Relaxed structures from a DFT study of the aqueous cleavage of the Si-O bond of Si(OH)-O at a corner of the cage Si4O6, whose other corners bear H (a cluster model of SiO2) by acid hydrolysis with H3O⁺; 3 further explicit waters

They can include metastable forms and fragments. Learned potentials proposed many of the starting structures.

The reactants' complex (13 H, 11 O and 4 Si atoms, charge +1, singlet), relaxed in B3LYP-D4 in a continuum of water:
28
pbc="F F F"
O -0.158 1.173 2.198
Si 0.663 0.076 1.386
O -0.259 -1.191 0.818
Si 0.502 -2.407 -0.026
O 1.7 -2.932 0.987
Si 2.778 -1.815 1.578
O 3.398 -1.087 0.223
Si 2.348 -0.396 -0.859
O 1.285 -1.615 -1.259
O 1.442 0.653 0.046
O 1.831 -0.654 2.292
O -2.945 -0.625 0.261
O -1.245 3.058 0.646
O -2.176 1.35 -1.146
O -0.348 0.474 -2.735
H -0.592 1.922 1.703
H -0.401 -3.454 -0.479
H 3.786 -2.378 2.463
H 3.001 0.211 -2.007
H -3.488 -0.37 1.025
H -2.092 -0.936 0.632
H -2.522 0.562 -0.571
H -1.96 3.597 1.024
H -0.581 3.693 0.328
H -1.439 1 -1.765
H -1.789 2.034 -0.517
H -0.117 -0.458 -2.579
H -0.623 0.517 -3.665

The products' complex (13 H, 11 O and 4 Si atoms, charge +1, singlet), relaxed in B3LYP-D4 in a continuum of water:
28
pbc="F F F"
O -2.956 2.016 -0.669
Si -1.791 0.94 -0.35
O -2.258 -0.618 -0.584
Si -2.111 -1.93 0.402
O -2.175 -1.312 1.937
Si -1.058 -0.15 2.325
O 0.399 -0.854 2.037
Si 0.822 -2.028 0.952
O -0.585 -2.526 0.246
O 1.814 -1.4 -0.18
O -1.296 1.042 1.215
O 3.076 0.983 0.33
O 1.53 2.66 -0.591
O 0.745 -0.683 -2.537
O -0.558 1.297 -1.354
H -3.725 2.091 -0.083
H -3.128 -2.937 0.13
H -1.178 0.342 3.69
H 1.495 -3.12 1.651
H 1.374 -0.407 -3.225
H 2.672 0.09 0.19
H 1.451 -1.172 -1.081
H 1.28 3.306 0.094
H 2.21 1.927 -0.149
H 0.687 2.178 -0.879
H 0.192 -1.368 -2.947
H 3.183 1.078 1.291
H -0.111 0.556 -1.859

An intermediate (13 H, 11 O and 4 Si atoms, charge +1, singlet), relaxed in B3LYP-D4 in a continuum of water:
28
pbc="F F F"
O -0.163 -0.311 -2.987
Si -0.341 -0.717 -1.404
O 0.269 -2.052 -0.589
Si -0.433 -2.635 0.777
O -1.963 -3.105 0.351
Si -2.88 -1.947 -0.421
O -2.993 -0.708 0.693
Si -1.561 -0.035 1.165
O -0.652 -1.297 1.744
O -0.792 0.436 -0.229
O -1.943 -1.365 -1.616
O 0.111 2.913 -0.398
O 1.47 -0.04 -1.278
O 2.394 0.154 1.207
O 2.088 2.83 1.017
H -0.949 -0.493 -3.524
H 0.335 -3.688 1.429
H -4.187 -2.447 -0.832
H -1.708 1.058 2.117
H 0.366 3.114 -1.317
H 1.912 3.242 1.879
H -0.269 1.983 -0.387
H 1.656 0.807 -1.717
H 1.846 0.009 -0.351
H 2.254 1.866 1.192
H 1.818 -0.274 1.863
H 1.031 2.902 0.251
H 3.283 -0.202 1.367
